Relaxed structures from a DFT study of the reaction Ga(CH3)2* → GaCH3* + CH3* (decomposition of an adsorbed fragment; the group's CH3 moves to a surface Ga atom that is three or more bonds from its site, and its Ga atom bonds to a surface N atom that is two bonds from its site) at two bonded surface atoms (Ga-H and N-Ga(CH3)2) on otherwise clean GaN(10-10)

They can include metastable forms and reference structures, such as a clean host or a free molecule. Learned potentials proposed many of the starting structures, and made any amorphous part.

A slab (C2Ga49H23N48), relaxed in r2SCAN+rVV10 with the first 48 atoms held:
122
Lattice="12.7076 0 0 0 10.3482 0 0 0 25" pbc="T T F"
H 0 4.658 6
H 3.177 4.658 6
H 6.354 4.658 6
H 9.531 4.658 6
H 0 9.832 6
H 3.177 9.832 6
H 6.354 9.832 6
H 9.531 9.832 6
H 0 2.281 6.529
H 3.177 2.281 6.529
H 6.354 2.281 6.529
H 9.531 2.281 6.529
H 0 7.455 6.529
H 3.177 7.455 6.529
H 6.354 7.455 6.529
H 9.531 7.455 6.529
Ga 0 0 7.483
Ga 3.177 0 7.483
Ga 6.354 0 7.483
Ga 9.531 0 7.483
N 0 1.949 7.483
N 3.177 1.949 7.483
N 6.354 1.949 7.483
N 9.531 1.949 7.483
Ga 0 5.174 7.483
Ga 3.177 5.174 7.483
Ga 6.354 5.174 7.483
Ga 9.531 5.174 7.483
N 0 7.123 7.483
N 3.177 7.123 7.483
N 6.354 7.123 7.483
N 9.531 7.123 7.483
Ga 1.589 2.587 8.4
Ga 4.765 2.587 8.4
Ga 7.942 2.587 8.4
Ga 11.119 2.587 8.4
N 1.589 4.536 8.4
N 4.765 4.536 8.4
N 7.942 4.536 8.4
N 11.119 4.536 8.4
Ga 1.589 7.761 8.4
Ga 4.765 7.761 8.4
Ga 7.942 7.761 8.4
Ga 11.119 7.761 8.4
N 1.589 9.71 8.4
N 4.765 9.71 8.4
N 7.942 9.71 8.4
N 11.119 9.71 8.4
N 1.599 1.931 10.225
N 4.765 1.921 10.212
N 7.934 1.931 10.222
N 11.12 1.925 10.222
Ga 1.588 5.128 10.244
Ga 4.767 5.139 10.232
Ga 7.941 5.129 10.246
Ga 11.117 5.131 10.249
N 1.59 7.094 10.223
N 4.764 7.1 10.219
N 7.943 7.094 10.217
N 11.119 7.096 10.222
Ga 1.589 10.315 10.244
Ga 4.766 10.309 10.244
Ga 7.942 10.316 10.244
Ga 11.119 10.308 10.246
Ga 0.005 2.583 11.107
Ga 3.203 2.567 11.143
Ga 6.33 2.572 11.137
Ga 9.526 2.584 11.106
Ga 0 7.762 11.106
Ga 3.177 7.77 11.103
Ga 6.358 7.769 11.097
Ga 9.529 7.761 11.108
N 0.002 4.521 11.167
N 3.191 4.514 11.157
N 6.339 4.517 11.163
N 9.526 4.522 11.17
N 0.001 9.697 11.162
N 3.175 9.7 11.161
N 6.356 9.701 11.158
N 9.53 9.696 11.162
N 0 1.906 13
N 3.202 1.93 13.005
N 6.331 1.933 12.988
N 9.531 1.906 12.998
Ga 3.159 5.109 13.02
Ga 6.362 5.12 13.036
N 0.001 7.077 12.998
N 3.182 7.062 13
N 6.357 7.068 12.971
N 9.525 7.077 13.002
Ga 0 5.13 13.091
Ga 9.523 5.129 13.096
Ga 0 10.306 13.087
Ga 3.178 10.331 13.086
Ga 6.354 10.334 13.081
Ga 9.529 10.306 13.086
Ga 1.603 2.712 13.629
Ga 7.926 2.712 13.622
Ga 11.119 2.725 13.635
Ga 1.593 7.901 13.626
Ga 4.777 7.908 13.602
Ga 7.932 7.903 13.631
Ga 11.117 7.898 13.634
N 1.598 4.512 13.89
N 4.761 4.52 13.939
N 7.925 4.509 13.9
N 11.117 4.516 13.898
N 1.592 9.689 13.886
N 4.767 9.687 13.864
N 7.937 9.693 13.886
N 11.119 9.689 13.89
Ga 4.772 2.539 14.023
H 4.835 2.077 15.507
Ga 4.651 5.119 15.746
H 6.91 6.299 15.825
H 5.646 7.541 16.025
C 5.938 6.515 16.279
H 3.014 3.403 16.692
H 2.373 5.04 16.806
C 3.273 4.433 16.933
H 6.045 6.497 17.365
H 3.591 4.49 17.974

A slab (C2Ga49H23N48), relaxed in r2SCAN+rVV10 with the first 48 atoms held:
122
Lattice="12.7076 0 0 0 10.3482 0 0 0 25" pbc="T T F"
H 0 4.658 6
H 3.177 4.658 6
H 6.354 4.658 6
H 9.531 4.658 6
H 0 9.832 6
H 3.177 9.832 6
H 6.354 9.832 6
H 9.531 9.832 6
H 0 2.281 6.529
H 3.177 2.281 6.529
H 6.354 2.281 6.529
H 9.531 2.281 6.529
H 0 7.455 6.529
H 3.177 7.455 6.529
H 6.354 7.455 6.529
H 9.531 7.455 6.529
Ga 0 0 7.483
Ga 3.177 0 7.483
Ga 6.354 0 7.483
Ga 9.531 0 7.483
N 0 1.949 7.483
N 3.177 1.949 7.483
N 6.354 1.949 7.483
N 9.531 1.949 7.483
Ga 0 5.174 7.483
Ga 3.177 5.174 7.483
Ga 6.354 5.174 7.483
Ga 9.531 5.174 7.483
N 0 7.123 7.483
N 3.177 7.123 7.483
N 6.354 7.123 7.483
N 9.531 7.123 7.483
Ga 1.589 2.587 8.4
Ga 4.765 2.587 8.4
Ga 7.942 2.587 8.4
Ga 11.119 2.587 8.4
N 1.589 4.536 8.4
N 4.765 4.536 8.4
N 7.942 4.536 8.4
N 11.119 4.536 8.4
Ga 1.589 7.761 8.4
Ga 4.765 7.761 8.4
Ga 7.942 7.761 8.4
Ga 11.119 7.761 8.4
N 1.589 9.71 8.4
N 4.765 9.71 8.4
N 7.942 9.71 8.4
N 11.119 9.71 8.4
N 1.596 1.93 10.209
N 4.757 1.926 10.214
N 7.928 1.93 10.226
N 11.125 1.931 10.221
Ga 1.593 5.137 10.227
Ga 4.772 5.123 10.247
Ga 11.115 5.128 10.245
N 1.586 7.098 10.216
N 4.765 7.094 10.221
N 7.945 7.094 10.22
N 11.123 7.096 10.225
Ga 1.594 10.329 10.226
Ga 4.776 10.32 10.24
Ga 11.112 10.318 10.241
Ga 7.936 5.122 10.253
Ga 7.936 10.317 10.252
Ga 0.026 2.582 11.115
Ga 9.521 2.58 11.107
Ga 3.178 7.75 11.096
Ga 0.004 7.755 11.096
Ga 6.357 7.762 11.11
Ga 9.527 7.762 11.106
N 3.165 9.685 11.15
Ga 3.183 2.582 11.16
Ga 6.319 2.575 11.165
N 0.019 4.528 11.167
N 3.157 4.526 11.152
N 6.351 4.517 11.163
N 9.537 4.52 11.169
N 0.014 9.69 11.16
N 6.351 9.697 11.174
N 9.536 9.698 11.171
Ga 3.243 0.029 12.989
Ga 12.67 0.004 13.011
N 0.003 1.936 12.961
N 6.324 1.918 13.019
N 9.527 1.907 13.003
N 3.18 1.951 12.965
Ga 3.232 5.074 13.026
Ga 12.696 5.113 13.034
N 0.023 7.084 13.012
N 3.152 7.061 12.993
N 6.358 7.06 12.988
N 9.539 7.079 13
Ga 6.322 5.095 13.097
Ga 9.525 5.126 13.095
Ga 6.348 10.334 13.116
Ga 9.524 10.312 13.099
Ga 7.913 2.715 13.637
Ga 11.12 2.726 13.61
Ga 1.606 7.907 13.639
Ga 4.768 7.865 13.616
Ga 7.933 7.89 13.632
Ga 11.119 7.902 13.63
N 4.75 4.512 13.9
N 7.942 4.511 13.89
N 11.136 4.522 13.899
N 1.597 9.74 13.941
N 4.741 9.655 13.87
N 7.942 9.678 13.901
N 11.141 9.697 13.899
Ga 1.607 2.489 13.992
Ga 4.743 2.628 14.049
N 1.591 4.473 13.964
C 1.612 5.016 15.342
H 1.627 6.125 15.347
Ga 1.729 0.583 15.54
H 4.648 1.977 15.471
H 0.722 4.723 15.906
H 2.51 4.703 15.882
H 2.894 9.275 17.011
C 1.996 9.88 17.159
H 1.143 9.213 17.305
H 2.126 0.144 18.049

A slab (C2Ga49H23N48), relaxed in r2SCAN+rVV10 with the first 48 atoms held:
122
Lattice="12.7076 0 0 0 10.3482 0 0 0 25" pbc="T T F"
H 0 4.658 6
H 3.177 4.658 6
H 6.354 4.658 6
H 9.531 4.658 6
H 0 9.832 6
H 3.177 9.832 6
H 6.354 9.832 6
H 9.531 9.832 6
H 0 2.281 6.529
H 3.177 2.281 6.529
H 6.354 2.281 6.529
H 9.531 2.281 6.529
H 0 7.455 6.529
H 3.177 7.455 6.529
H 6.354 7.455 6.529
H 9.531 7.455 6.529
Ga 0 0 7.483
Ga 3.177 0 7.483
Ga 6.354 0 7.483
Ga 9.531 0 7.483
N 0 1.949 7.483
N 3.177 1.949 7.483
N 6.354 1.949 7.483
N 9.531 1.949 7.483
Ga 0 5.174 7.483
Ga 3.177 5.174 7.483
Ga 6.354 5.174 7.483
Ga 9.531 5.174 7.483
N 0 7.123 7.483
N 3.177 7.123 7.483
N 6.354 7.123 7.483
N 9.531 7.123 7.483
Ga 1.589 2.587 8.4
Ga 4.765 2.587 8.4
Ga 7.942 2.587 8.4
Ga 11.119 2.587 8.4
N 1.589 4.536 8.4
N 4.765 4.536 8.4
N 7.942 4.536 8.4
N 11.119 4.536 8.4
Ga 1.589 7.761 8.4
Ga 4.765 7.761 8.4
Ga 7.942 7.761 8.4
Ga 11.119 7.761 8.4
N 1.589 9.71 8.4
N 4.765 9.71 8.4
N 7.942 9.71 8.4
N 11.119 9.71 8.4
N 1.599 1.929 10.224
N 4.769 1.919 10.209
N 7.93 1.93 10.225
N 11.113 1.927 10.222
Ga 4.771 5.143 10.23
Ga 7.938 5.139 10.245
Ga 11.11 5.137 10.244
Ga 1.598 5.151 10.229
N 1.599 7.104 10.221
N 4.763 7.096 10.215
N 7.934 7.099 10.218
N 11.122 7.096 10.224
Ga 1.599 10.307 10.244
Ga 4.771 10.303 10.245
Ga 7.933 10.309 10.248
Ga 11.111 10.305 10.243
Ga 0.001 2.576 11.08
Ga 3.214 2.554 11.131
Ga 9.514 2.586 11.106
Ga 0.008 7.767 11.096
Ga 3.205 7.777 11.142
Ga 6.331 7.775 11.143
Ga 9.519 7.758 11.105
Ga 6.326 2.557 11.157
N 0.02 4.518 11.171
N 3.174 4.502 11.162
N 6.34 4.503 11.152
N 9.531 4.525 11.179
N 3.178 9.709 11.159
N 6.354 9.708 11.162
N 9.53 9.696 11.161
N 12.706 9.701 11.154
N 3.229 1.929 13.001
N 6.311 1.921 13.019
N 9.521 1.911 12.999
N 12.694 1.916 12.986
Ga 6.376 5.144 13.004
Ga 3.233 5.165 12.973
Ga 12.657 5.157 13.021
N 0.002 7.086 13.005
N 3.166 7.08 12.979
N 6.357 7.076 12.962
N 9.537 7.079 13.001
Ga 9.516 5.138 13.108
Ga 3.234 10.288 13.097
Ga 6.315 10.294 13.111
Ga 9.516 10.306 13.084
Ga 12.704 10.3 13.068
Ga 1.615 2.607 13.576
Ga 7.906 2.706 13.635
Ga 11.098 2.728 13.625
Ga 1.612 7.931 13.602
Ga 7.919 7.898 13.611
Ga 11.111 7.913 13.632
N 1.598 4.487 13.918
N 7.921 4.508 13.905
N 11.132 4.521 13.915
N 4.767 9.613 13.885
N 1.592 9.72 13.873
N 7.938 9.687 13.885
N 11.119 9.704 13.886
N 4.762 4.55 13.95
Ga 4.781 2.592 14.074
Ga 4.78 7.764 14.057
C 1.613 4.877 15.347
H 4.712 2.079 15.535
Ga 4.886 5.768 15.509
H 1.768 5.962 15.458
H 0.664 4.644 15.839
H 2.42 4.382 15.9
H 5.065 3.807 17.163
C 5.097 4.893 17.248
H 6.057 5.19 17.675
H 4.317 5.229 17.935

A slab (C2Ga49H23N48), relaxed in r2SCAN+rVV10 with the first 48 atoms held:
122
Lattice="12.7076 0 0 0 10.3482 0 0 0 25" pbc="T T F"
H 0 4.658 6
H 3.177 4.658 6
H 6.354 4.658 6
H 9.531 4.658 6
H 0 9.832 6
H 3.177 9.832 6
H 6.354 9.832 6
H 9.531 9.832 6
H 0 2.281 6.529
H 3.177 2.281 6.529
H 6.354 2.281 6.529
H 9.531 2.281 6.529
H 0 7.455 6.529
H 3.177 7.455 6.529
H 6.354 7.455 6.529
H 9.531 7.455 6.529
Ga 0 0 7.483
Ga 3.177 0 7.483
Ga 6.354 0 7.483
Ga 9.531 0 7.483
N 0 1.949 7.483
N 3.177 1.949 7.483
N 6.354 1.949 7.483
N 9.531 1.949 7.483
Ga 0 5.174 7.483
Ga 3.177 5.174 7.483
Ga 6.354 5.174 7.483
Ga 9.531 5.174 7.483
N 0 7.123 7.483
N 3.177 7.123 7.483
N 6.354 7.123 7.483
N 9.531 7.123 7.483
Ga 1.589 2.587 8.4
Ga 4.765 2.587 8.4
Ga 7.942 2.587 8.4
Ga 11.119 2.587 8.4
N 1.589 4.536 8.4
N 4.765 4.536 8.4
N 7.942 4.536 8.4
N 11.119 4.536 8.4
Ga 1.589 7.761 8.4
Ga 4.765 7.761 8.4
Ga 7.942 7.761 8.4
Ga 11.119 7.761 8.4
N 1.589 9.71 8.4
N 4.765 9.71 8.4
N 7.942 9.71 8.4
N 11.119 9.71 8.4
N 1.599 1.93 10.225
N 4.768 1.919 10.21
N 7.931 1.929 10.225
N 11.114 1.928 10.222
Ga 4.771 5.144 10.229
Ga 7.939 5.139 10.244
Ga 11.11 5.137 10.244
Ga 1.598 5.151 10.229
N 1.598 7.105 10.221
N 4.763 7.097 10.215
N 7.934 7.099 10.218
N 11.122 7.096 10.223
Ga 1.599 10.308 10.244
Ga 4.771 10.303 10.245
Ga 7.933 10.309 10.248
Ga 11.111 10.305 10.243
Ga 0.002 2.576 11.081
Ga 3.214 2.556 11.132
Ga 9.514 2.586 11.105
N 6.34 4.502 11.15
Ga 0.008 7.767 11.096
Ga 3.205 7.778 11.143
Ga 6.331 7.775 11.143
Ga 9.52 7.758 11.105
Ga 6.327 2.557 11.157
N 0.02 4.518 11.17
N 3.173 4.503 11.162
N 9.531 4.525 11.178
N -0.001 9.701 11.154
N 3.178 9.71 11.16
N 6.354 9.709 11.163
N 9.53 9.696 11.161
N 3.23 1.931 13.003
N 6.312 1.921 13.019
N 9.522 1.911 13
N 12.695 1.918 12.987
Ga 6.378 5.144 12.999
Ga 3.233 5.167 12.974
Ga 12.657 5.158 13.02
N 0.002 7.087 13.005
N 3.165 7.081 12.978
N 6.357 7.076 12.962
N 9.537 7.079 13.001
Ga 9.516 5.138 13.108
Ga 3.234 10.29 13.098
Ga 6.315 10.294 13.112
Ga 9.516 10.306 13.084
Ga 12.704 10.301 13.068
Ga 1.616 2.61 13.58
Ga 7.906 2.705 13.635
Ga 11.098 2.728 13.626
Ga 1.612 7.932 13.603
Ga 7.919 7.898 13.611
Ga 11.112 7.914 13.632
N 1.598 4.49 13.92
N 7.921 4.508 13.903
N 11.132 4.521 13.915
N 4.763 4.553 13.946
N 4.766 9.615 13.886
N 1.592 9.721 13.873
N 7.938 9.687 13.884
N 11.119 9.705 13.885
Ga 4.783 2.596 14.075
Ga 4.776 7.765 14.058
C 1.611 4.895 15.344
H 1.752 5.983 15.441
H 4.716 2.095 15.541
Ga 4.923 5.767 15.502
H 0.669 4.654 15.844
H 2.428 4.418 15.9
H 6.395 4.613 17.158
C 5.332 4.871 17.191
H 4.772 3.944 17.319
H 5.166 5.525 18.046
